Relaxed crystal structures

ThC2 (P42/mmc), relaxed in r2SCAN:
{"group": "P4_2/mmc", "cell": {"a": 4.291, "c": 5.234}, "sites": [["Th", "2c", 0, 0.5, 0], ["C", "4j", 0.347, 0, 0]]}

ThC2 (I4/mmm), relaxed in r2SCAN:
{"group": "I4/mmm", "cell": {"a": 3.81, "c": 6.374}, "sites": [["Th", "2a", 0, 0, 0], ["C", "4e", 0, 0, 0.3962]]}

ThC4 (C2/m), relaxed in r2SCAN:
{"group": "C2/m", "cell": {"a": 8.275, "b": 4.313, "c": 3.49, "beta": 101.77}, "sites": [["Th", "2a", 0, 0, 0], ["C", "8j", 0.1815, 0.3386, 0.5469]]}

ThC4 (C2/m), relaxed in r2SCAN:
{"group": "C2/m", "cell": {"a": 7.555, "b": 4.248, "c": 7.579, "beta": 95.51}, "sites": [["Th", "4i", 0.6517, 0, 0.1754], ["C", "4i", 0.9176, 0, 0.0356], ["C", "4h", 0, 0.3329, 0.5], ["C", "8j", 0.1664, 0.1678, 0.5007]]}

ThC4 (C2/m), relaxed in r2SCAN:
{"group": "C2/m", "cell": {"a": 7.556, "b": 4.248, "c": 7.8, "beta": 104.38}, "sites": [["Th", "4i", 0.4098, 0, 0.174], ["C", "4i", 0.0951, 0, 0.036], ["C", "4h", 0, 0.1674, 0.5], ["C", "8j", 0.3325, 0.1677, 0.497]]}

ThC4 (P-3m1), relaxed in r2SCAN:
{"group": "P-3m1", "cell": {"a": 4.242, "c": 8.85}, "sites": [["Th", "2d", "1/3", "2/3", 0.1571], ["C", "2d", "1/3", "2/3", 0.8842], ["C", "6h", 0.3332, 0, 0.5]]}

ThBC2P (C2), relaxed in r2SCAN:
{"group": "C2", "cell": {"a": 7.953, "b": 4.593, "c": 8.664, "beta": 91.3}, "sites": [["Th", "4c", 0.337, 0, 0.214], ["P", "4c", 0.3313, -0.0001, 0.8767], ["C", "2b", 0, 0.3486, 0.5], ["C", "2b", 0, 0.6671, 0.5], ["C", "4c", 0.1603, 0.1898, 0.4986], ["B", "4c", 0.1664, 0.8504, 0.5005]]}

ThC3 (C2/m), relaxed in r2SCAN:
{"group": "C2/m", "cell": {"a": 6.921, "b": 3.975, "c": 5.067, "beta": 108.27}, "sites": [["Th", "2d", 0, 0.5, 0.5], ["C", "2a", 0, 0, 0], ["C", "4i", 0.1155, 0, 0.2618]]}

Th2C7 (P-3m1), relaxed in r2SCAN:
{"group": "P-3m1", "cell": {"a": 4.25, "c": 7.491}, "sites": [["Th", "2d", "1/3", "2/3", 0.1751], ["C", "1a", 0, 0, 0], ["C", "6h", 0.3332, 0, 0.5]]}

Th2SnC6 (P-3m1), relaxed in r2SCAN:
{"group": "P-3m1", "cell": {"a": 4.346, "c": 8.561}, "sites": [["Th", "2d", "1/3", "2/3", 0.2235], ["Sn", "1a", 0, 0, 0], ["C", "6h", 0.3333, 0, 0.5]]}

ThSnC3 (P-3m1), relaxed in r2SCAN:
{"group": "P-3m1", "cell": {"a": 4.323, "c": 10.447}, "sites": [["Th", "2d", "1/3", "2/3", 0.2759], ["Sn", "2d", "1/3", "2/3", 0.9305], ["C", "6h", 0.3331, 0, 0.5]]}
